Relaxed structures from a DFT study of Ag on Al's site at the 1/2⟨110⟩ 60° dislocation in Al (Fm-3m)

They can include metastable forms and reference structures, such as a clean host or a free molecule. Learned potentials proposed many of the starting structures, and made any amorphous part.

The defect in the dipole's cell (AgAl629), relaxed in PBEsol with the first 423 atoms held:
630
Lattice="43.3893 0 -0.7098 1.2841 27.7781 0.7352 0 0 8.5178" pbc="T T T"
Al 42.283 10.453 -0.291
Al 39.009 12.646 -0.262
Al 24.313 5.518 -0.17
Al 40.767 8.048 -0.192
Al 37.442 10.248 -0.186
Al 34.174 12.468 -0.155
Al 36.067 0.99 -0.058
Al 32.639 3.179 -0.118
Al 37.671 3.33 -0.068
Al 29.294 5.449 -0.14
Al 34.268 5.519 -0.109
Al 39.254 5.678 -0.104
Al 26.018 7.792 -0.125
Al 30.944 7.769 -0.119
Al 21.109 7.94 -0.125
Al 35.867 7.873 -0.133
Al 27.684 10.086 -0.096
Al 32.569 10.109 -0.125
Al 22.811 10.21 -0.08
Al 41.154 1.187 -0.003
Al 42.734 3.523 -0.03
Al 2.209 8.272 0.344
Al 3.698 10.674 0.251
Al 0.896 5.864 0.652
Al 2.873 1.386 0.794
Al 4.491 3.717 0.83
Al 39.265 24.295 0.781
Al 44.328 24.488 0.819
Al 40.845 26.63 0.753
Al 41.233 19.77 0.943
Al 42.745 22.14 0.854
Al 8.019 1.49 0.991
Al 42.991 15.171 1.014
Al 39.718 17.365 1.043
Al 13.153 1.408 1.09
Al 9.747 3.768 1.118
Al 6.125 5.994 1.135
Al 41.42 12.756 1.096
Al 38.171 14.949 1.142
Al 14.944 3.61 1.175
Al 21.814 5.596 1.242
Al 43.195 8.152 1.166
Al 39.868 10.345 1.187
Al 36.594 12.546 1.214
Al 35.153 3.246 1.332
Al 26.805 5.466 1.262
Al 31.78 5.468 1.298
Al 36.758 5.592 1.316
Al 16.768 5.804 1.251
Al 41.759 5.77 1.322
Al 11.492 6.012 1.274
Al 28.48 7.762 1.299
Al 33.406 7.808 1.298
Al 23.559 7.853 1.292
Al 18.676 8.045 1.302
Al 38.322 7.954 1.264
Al 13.914 8.303 1.338
Al 25.244 10.131 1.331
Al 30.127 10.079 1.312
Al 35.008 10.167 1.269
Al 38.609 1.086 1.392
Al 40.196 3.424 1.367
Al 9.278 8.399 1.398
Al 20.391 10.314 1.353
Al 15.6 10.571 1.396
Al 17.28 12.84 1.433
Al 10.841 10.766 1.463
Al 12.485 13.056 1.479
Al 14.131 15.335 1.505
Al 9.285 15.421 1.545
Al 15.8 17.611 1.541
Al 2.543 26.828 1.519
Al 4.59 8.361 1.597
Al 6.091 10.733 1.584
Al 7.673 13.087 1.55
Al 4.438 15.35 1.617
Al 1.169 17.57 1.647
Al 6.042 17.709 1.586
Al 10.927 17.733 1.557
Al 2.744 19.945 1.594
Al 12.593 20.028 1.586
Al 7.667 20.05 1.58
Al 4.342 22.299 1.57
Al 14.298 22.302 1.631
Al 9.317 22.37 1.6
Al 5.97 24.639 1.578
Al 7.621 26.969 1.622
Al 2.851 12.971 1.67
Al 10.992 24.67 1.651
Al 12.698 26.944 1.728
Al 1.298 10.569 1.763
Al 1.9 3.621 2.147
Al 38.295 26.529 2.14
Al 0.314 1.288 2.159
Al 3.465 5.945 2.217
Al 41.802 24.394 2.223
Al 43.389 26.731 2.198
Al 5.437 1.463 2.298
Al 43.678 19.864 2.326
Al 40.24 22.048 2.268
Al 7.12 3.751 2.441
Al 43.83 12.869 2.449
Al 42.132 17.473 2.403
Al 38.805 19.665 2.425
Al 15.714 1.298 2.523
Al 10.59 1.477 2.476
Al 42.283 10.453 2.548
Al 40.58 15.061 2.495
Al 17.508 3.488 2.596
Al 12.357 3.721 2.583
Al 40.767 8.048 2.648
Al 39.009 12.646 2.577
Al 32.639 3.179 2.722
Al 29.294 5.449 2.7
Al 24.312 5.518 2.669
Al 34.268 5.519 2.73
Al 19.304 5.694 2.663
Al 39.254 5.678 2.736
Al 14.176 5.92 2.684
Al 8.78 6.023 2.666
Al 26.018 7.792 2.714
Al 30.943 7.769 2.72
Al 21.109 7.94 2.714
Al 35.867 7.873 2.706
Al 16.274 8.166 2.736
Al 27.684 10.086 2.743
Al 32.569 10.109 2.714
Al 37.442 10.248 2.653
Al 34.174 12.468 2.684
Al 36.067 0.99 2.781
Al 41.154 1.187 2.837
Al 37.671 3.33 2.771
Al 42.734 3.523 2.809
Al 11.592 8.408 2.785
Al 22.811 10.21 2.76
Al 17.988 10.436 2.791
Al 13.221 10.698 2.846
Al 19.672 12.708 2.832
Al 6.946 8.365 2.88
Al 8.466 10.761 2.934
Al 14.886 12.964 2.875
Al 10.078 13.096 2.929
Al 16.541 15.235 2.907
Al 11.711 15.399 2.942
Al 5.264 13.044 3.023
Al 6.861 15.402 2.995
Al 3.602 17.651 3.031
Al 8.484 17.739 2.988
Al 13.367 17.689 2.969
Al 5.204 20.01 3.003
Al 15.051 19.967 3.008
Al 10.131 20.057 3.002
Al 1.852 22.226 2.984
Al 6.83 22.35 3.002
Al 11.806 22.353 3.037
Al 3.457 24.572 2.968
Al 8.481 24.676 3.034
Al 5.082 26.911 2.983
Al 3.698 10.674 3.091
Al 2.017 15.271 3.087
Al 13.506 24.626 3.097
Al 10.161 26.978 3.105
Al 2.209 8.272 3.184
Al 15.237 26.868 3.173
Al 0.896 5.864 3.491
Al 2.873 1.386 3.633
Al 39.265 24.295 3.62
Al 40.845 26.63 3.592
Al 4.491 3.717 3.669
Al 42.745 22.14 3.694
Al 44.328 24.488 3.658
Al 8.019 1.49 3.83
Al 41.233 19.77 3.782
Al 13.153 1.408 3.929
Al 41.42 12.756 3.935
Al 42.991 15.171 3.853
Al 39.718 17.365 3.882
Al 14.944 3.61 4.014
Al 9.747 3.768 3.958
Al 6.125 5.994 3.974
Al 43.195 8.152 4.005
Al 39.868 10.345 4.027
Al 38.171 14.949 3.981
Al 26.805 5.466 4.102
Al 31.78 5.468 4.137
Al 21.814 5.596 4.082
Al 16.768 5.804 4.09
Al 11.492 6.012 4.114
Al 28.48 7.762 4.138
Al 33.406 7.808 4.137
Al 23.559 7.853 4.131
Al 18.676 8.045 4.142
Al 38.322 7.954 4.104
Al 35.008 10.167 4.108
Al 36.594 12.546 4.053
Al 38.609 1.086 4.231
Al 35.153 3.246 4.171
Al 40.196 3.424 4.206
Al 36.758 5.592 4.155
Al 41.759 5.77 4.161
Al 13.914 8.303 4.177
Al 9.278 8.399 4.238
Al 25.244 10.131 4.17
Al 30.127 10.079 4.152
Al 20.391 10.314 4.192
Al 15.6 10.571 4.235
Al 10.841 10.766 4.302
Al 17.28 12.84 4.272
Al 12.485 13.056 4.318
Al 14.131 15.335 4.344
Al 4.59 8.361 4.436
Al 6.091 10.733 4.423
Al 7.673 13.087 4.389
Al 9.285 15.421 4.384
Al 15.8 17.611 4.38
Al 6.042 17.709 4.425
Al 10.927 17.733 4.397
Al 2.744 19.945 4.433
Al 12.593 20.028 4.425
Al 7.667 20.05 4.419
Al 4.342 22.299 4.409
Al 9.317 22.37 4.44
Al 5.97 24.639 4.417
Al 2.543 26.828 4.358
Al 2.851 12.971 4.509
Al 4.438 15.35 4.456
Al 1.169 17.57 4.487
Al 14.298 22.302 4.47
Al 10.992 24.67 4.49
Al 7.621 26.969 4.461
Al 1.298 10.569 4.602
Al 12.698 26.944 4.567
Al 0.314 1.288 4.998
Al 1.9 3.621 4.986
Al 38.295 26.529 4.98
Al 43.389 26.731 5.037
Al 5.437 1.463 5.137
Al 3.465 5.945 5.056
Al 40.24 22.048 5.107
Al 41.802 24.394 5.062
Al 42.132 17.473 5.243
Al 43.678 19.864 5.165
Al 10.59 1.477 5.316
Al 7.12 3.751 5.281
Al 43.83 12.869 5.289
Al 40.58 15.061 5.334
Al 38.805 19.665 5.265
Al 15.714 1.298 5.362
Al 17.508 3.488 5.436
Al 12.357 3.721 5.422
Al 42.283 10.453 5.387
Al 39.009 12.646 5.417
Al 29.294 5.449 5.539
Al 24.312 5.518 5.508
Al 19.304 5.694 5.502
Al 14.176 5.92 5.523
Al 8.78 6.023 5.506
Al 35.867 7.873 5.545
Al 40.767 8.048 5.487
Al 37.442 10.248 5.493
Al 34.174 12.468 5.523
Al 36.067 0.99 5.62
Al 32.639 3.179 5.561
Al 37.671 3.33 5.61
Al 42.734 3.523 5.648
Al 34.268 5.519 5.57
Al 39.254 5.678 5.575
Al 26.018 7.792 5.553
Al 30.944 7.769 5.56
Al 21.109 7.94 5.553
Al 16.274 8.166 5.576
Al 11.592 8.408 5.624
Al 27.684 10.086 5.582
Al 32.569 10.109 5.554
Al 22.811 10.21 5.599
Al 17.988 10.436 5.63
Al 41.154 1.187 5.676
Al 6.946 8.365 5.72
Al 13.221 10.698 5.685
Al 19.672 12.708 5.671
Al 14.886 12.964 5.714
Al 16.541 15.235 5.746
Al 8.466 10.761 5.773
Al 10.078 13.096 5.768
Al 6.861 15.402 5.835
Al 11.711 15.399 5.781
Al 8.484 17.739 5.827
Al 13.367 17.689 5.809
Al 5.204 20.01 5.842
Al 15.051 19.967 5.847
Al 10.131 20.057 5.841
Al 1.852 22.226 5.823
Al 6.83 22.35 5.841
Al 3.457 24.572 5.807
Al 5.082 26.911 5.823
Al 3.698 10.674 5.93
Al 5.264 13.044 5.863
Al 2.017 15.271 5.926
Al 3.602 17.651 5.871
Al 11.806 22.353 5.877
Al 13.506 24.626 5.936
Al 8.481 24.676 5.873
Al 10.161 26.978 5.945
Al 2.209 8.272 6.023
Al 15.237 26.868 6.012
Al 0.896 5.864 6.33
Al 40.845 26.63 6.432
Al 2.873 1.386 6.472
Al 4.491 3.717 6.508
Al 42.745 22.14 6.533
Al 39.265 24.295 6.459
Al 44.328 24.488 6.497
Al 41.233 19.77 6.622
Al 8.019 1.49 6.669
Al 42.991 15.171 6.692
Al 39.718 17.365 6.722
Al 13.153 1.408 6.769
Al 9.747 3.768 6.797
Al 6.125 5.994 6.814
Al 43.195 8.152 6.845
Al 41.42 12.756 6.775
Al 38.171 14.949 6.82
Al 14.944 3.61 6.853
Al 26.805 5.466 6.941
Al 21.814 5.596 6.921
Al 16.768 5.804 6.929
Al 38.322 7.954 6.943
Al 35.008 10.167 6.948
Al 39.868 10.345 6.866
Al 36.594 12.546 6.893
Al 35.153 3.246 7.01
Al 40.196 3.424 7.046
Al 31.78 5.468 6.976
Al 36.758 5.592 6.995
Al 41.759 5.77 7
Al 11.493 6.012 6.953
Al 28.48 7.762 6.977
Al 33.406 7.808 6.976
Al 23.559 7.853 6.971
Al 18.676 8.045 6.981
Al 13.914 8.303 7.016
Al 25.244 10.131 7.01
Al 30.127 10.079 6.991
Al 20.391 10.314 7.032
Al 38.609 1.086 7.071
Al 9.278 8.399 7.077
Al 15.6 10.571 7.074
Al 10.841 10.766 7.142
Al 17.28 12.84 7.112
Al 7.673 13.087 7.228
Al 12.485 13.056 7.157
Al 14.131 15.335 7.183
Al 9.285 15.421 7.223
Al 15.8 17.611 7.219
Al 10.927 17.733 7.236
Al 4.342 22.299 7.248
Al 2.543 26.828 7.197
Al 4.59 8.361 7.275
Al 6.091 10.733 7.262
Al 2.851 12.971 7.348
Al 4.438 15.35 7.295
Al 1.169 17.57 7.326
Al 6.042 17.709 7.265
Al 2.744 19.945 7.273
Al 12.593 20.028 7.264
Al 7.667 20.05 7.258
Al 14.298 22.302 7.31
Al 9.317 22.37 7.279
Al 5.97 24.639 7.256
Al 10.992 24.67 7.33
Al 7.621 26.969 7.301
Al 1.298 10.569 7.442
Al 12.698 26.944 7.406
Al 0.314 1.288 7.838
Al 1.9 3.621 7.826
Al 38.295 26.529 7.819
Al 3.465 5.945 7.895
Al 40.24 22.048 7.947
Al 41.802 24.394 7.901
Al 43.389 26.731 7.876
Al 5.437 1.463 7.977
Al 43.678 19.864 8.005
Al 7.12 3.751 8.12
Al 43.83 12.869 8.128
Al 42.132 17.473 8.082
Al 38.805 19.665 8.104
Al 15.714 1.298 8.202
Al 10.59 1.477 8.155
Al 40.58 15.061 8.174
Al 17.508 3.488 8.275
Al 12.357 3.721 8.262
Al 19.304 5.694 8.341
Al 8.78 6.023 8.345
Al 14.176 5.92 8.362
Al 16.274 8.166 8.415
Al 11.592 8.408 8.464
Al 17.988 10.436 8.47
Al 13.221 10.698 8.524
Al 19.672 12.708 8.511
Al 6.946 8.365 8.559
Al 8.466 10.761 8.613
Al 14.886 12.964 8.553
Al 10.078 13.096 8.607
Al 16.541 15.235 8.586
Al 11.711 15.399 8.621
Al 13.367 17.689 8.648
Al 3.457 24.572 8.647
Al 5.264 13.044 8.702
Al 6.861 15.402 8.674
Al 3.602 17.651 8.71
Al 8.484 17.739 8.667
Al 5.204 20.01 8.681
Al 15.051 19.967 8.687
Al 10.131 20.057 8.68
Al 1.852 22.226 8.663
Al 6.83 22.35 8.681
Al 11.806 22.353 8.716
Al 8.481 24.676 8.713
Al 5.082 26.911 8.662
Al 2.017 15.271 8.766
Al 13.506 24.626 8.776
Al 10.161 26.978 8.784
Al 15.237 26.868 8.852
Al 25.912 0.87 -0.267
Al 20.826 1.058 -0.305
Al 30.986 0.846 -0.163
Al 27.617 3.15 -0.19
Al 22.583 3.273 -0.233
Al 29.326 12.397 -0.083
Al 30.941 14.73 -0.087
Al 24.481 12.486 -0.044
Al 26.129 14.765 -0.017
Al 29.352 19.405 0.062
Al 24.681 19.503 0.127
Ag 26.97 21.862 0.211
Al 32.505 21.821 0.325
Al 28.848 24.018 0.337
Al 23.652 24.214 0.288
Al 25.456 26.41 0.37
Al 30.585 26.321 0.467
Al 34.129 24.103 0.629
Al 35.74 26.434 0.666
Al 37.715 21.953 0.808
Al 23.372 0.955 1.126
Al 18.272 1.178 1.109
Al 36.406 19.543 1.119
Al 28.446 0.84 1.192
Al 25.106 3.194 1.203
Al 20.051 3.373 1.179
Al 34.918 17.141 1.212
Al 33.528 0.908 1.315
Al 30.127 3.142 1.265
Al 31.751 12.416 1.306
Al 33.35 14.772 1.278
Al 26.9 12.42 1.358
Al 22.071 12.586 1.394
Al 28.533 14.724 1.372
Al 23.728 14.859 1.427
Al 30.153 17.051 1.368
Al 31.678 19.445 1.421
Al 18.94 15.112 1.468
Al 25.396 17.128 1.456
Al 20.622 17.384 1.511
Al 27.025 19.444 1.509
Al 22.328 19.654 1.568
Al 17.499 19.881 1.588
Al 29.859 21.784 1.626
Al 24.386 21.894 1.628
Al 19.299 22.128 1.64
Al 26.233 24.111 1.731
Al 21.098 24.336 1.705
Al 16.026 24.549 1.694
Al 28.017 26.332 1.818
Al 22.892 26.524 1.777
Al 17.783 26.763 1.766
Al 31.5 24.069 1.856
Al 33.176 26.357 2.001
Al 35.149 21.872 2.082
Al 36.71 24.197 2.153
Al 20.824 1.06 2.534
Al 37.316 17.247 2.538
Al 25.913 0.876 2.571
Al 27.618 3.15 2.648
Al 22.584 3.273 2.606
Al 35.762 14.846 2.631
Al 30.989 0.85 2.677
Al 32.526 17.082 2.719
Al 34.027 19.454 2.706
Al 29.326 12.399 2.757
Al 24.481 12.487 2.797
Al 30.939 14.731 2.753
Al 26.129 14.765 2.821
Al 27.772 17.061 2.836
Al 21.333 14.981 2.868
Al 23.015 17.253 2.906
Al 18.219 17.505 2.948
Al 29.334 19.422 2.9
Al 24.699 19.517 2.967
Al 19.93 19.774 3
Al 27.138 21.825 3.031
Al 21.827 22.02 3.056
Al 16.794 22.225 3.058
Al 23.667 24.208 3.129
Al 18.554 24.449 3.122
Al 32.489 21.822 3.165
Al 28.874 24.055 3.177
Al 25.452 26.42 3.215
Al 20.335 26.646 3.192
Al 30.592 26.328 3.304
Al 34.121 24.099 3.47
Al 35.737 26.432 3.505
Al 37.715 21.954 3.648
Al 18.271 1.178 3.949
Al 28.448 0.84 4.032
Al 23.372 0.956 3.966
Al 25.105 3.193 4.042
Al 20.051 3.373 4.018
Al 36.406 19.544 3.958
Al 30.129 3.143 4.105
Al 31.751 12.416 4.145
Al 33.349 14.773 4.117
Al 34.917 17.142 4.05
Al 33.528 0.907 4.156
Al 26.902 12.421 4.199
Al 22.071 12.585 4.233
Al 28.534 14.727 4.212
Al 30.147 17.059 4.206
Al 23.729 14.86 4.265
Al 18.94 15.112 4.307
Al 25.397 17.13 4.297
Al 20.624 17.385 4.349
Al 31.665 19.453 4.26
Al 27.023 19.434 4.359
Al 22.338 19.659 4.407
Al 17.498 19.881 4.426
Al 29.819 21.795 4.473
Al 24.452 21.901 4.459
Al 19.296 22.127 4.479
Al 21.097 24.337 4.544
Al 16.026 24.549 4.533
Al 26.263 24.098 4.56
Al 22.891 26.525 4.618
Al 17.782 26.764 4.606
Al 31.487 24.062 4.694
Al 28.021 26.342 4.659
Al 33.172 26.353 4.84
Al 35.15 21.872 4.92
Al 36.711 24.197 4.992
Al 25.914 0.874 5.413
Al 20.825 1.06 5.373
Al 22.583 3.272 5.445
Al 37.315 17.247 5.378
Al 30.988 0.848 5.516
Al 27.618 3.149 5.488
Al 35.761 14.846 5.471
Al 34.025 19.456 5.544
Al 29.325 12.399 5.596
Al 24.481 12.486 5.636
Al 30.939 14.731 5.591
Al 32.524 17.083 5.557
Al 26.13 14.765 5.661
Al 21.333 14.982 5.706
Al 27.774 17.059 5.678
Al 23.014 17.253 5.747
Al 18.219 17.506 5.787
Al 29.332 19.424 5.751
Al 24.7 19.519 5.809
Al 19.929 19.775 5.837
Al 27.132 21.826 5.883
Al 21.828 22.019 5.888
Al 16.793 22.225 5.898
Al 32.49 21.824 6.004
Al 28.875 24.052 6.015
Al 23.669 24.21 5.966
Al 18.554 24.449 5.961
Al 25.454 26.42 6.049
Al 20.335 26.645 6.032
Al 30.59 26.326 6.145
Al 34.123 24.101 6.309
Al 35.737 26.432 6.345
Al 37.716 21.953 6.486
Al 23.373 0.955 6.806
Al 18.272 1.178 6.788
Al 36.405 19.544 6.796
Al 28.446 0.839 6.872
Al 30.128 3.142 6.944
Al 25.106 3.194 6.882
Al 20.052 3.373 6.857
Al 34.917 17.141 6.89
Al 33.528 0.907 6.995
Al 26.901 12.42 7.037
Al 31.751 12.416 6.984
Al 33.35 14.773 6.957
Al 30.151 17.054 7.046
Al 22.071 12.585 7.072
Al 28.533 14.723 7.052
Al 23.728 14.858 7.104
Al 18.94 15.112 7.147
Al 25.396 17.126 7.137
Al 31.678 19.444 7.094
Al 20.622 17.383 7.188
Al 27.024 19.437 7.212
Al 22.327 19.653 7.244
Al 17.499 19.88 7.265
Al 29.854 21.79 7.319
Al 24.386 21.892 7.295
Al 19.299 22.127 7.317
Al 26.243 24.112 7.39
Al 21.098 24.335 7.383
Al 16.025 24.55 7.373
Al 17.782 26.763 7.446
Al 31.497 24.067 7.539
Al 28.02 26.327 7.502
Al 22.891 26.526 7.456
Al 33.175 26.355 7.68
Al 35.151 21.87 7.759
Al 36.711 24.197 7.83
Al 37.315 17.247 8.217
Al 35.762 14.846 8.31
Al 32.527 17.08 8.397
Al 34.029 19.451 8.382
Al 21.333 14.981 8.546
Al 27.773 17.063 8.519
Al 23.01 17.248 8.584
Al 18.218 17.505 8.626
Al 19.927 19.774 8.678
Al 21.824 22.016 8.731
Al 16.794 22.225 8.737
Al 18.556 24.449 8.801
Al 20.335 26.645 8.87
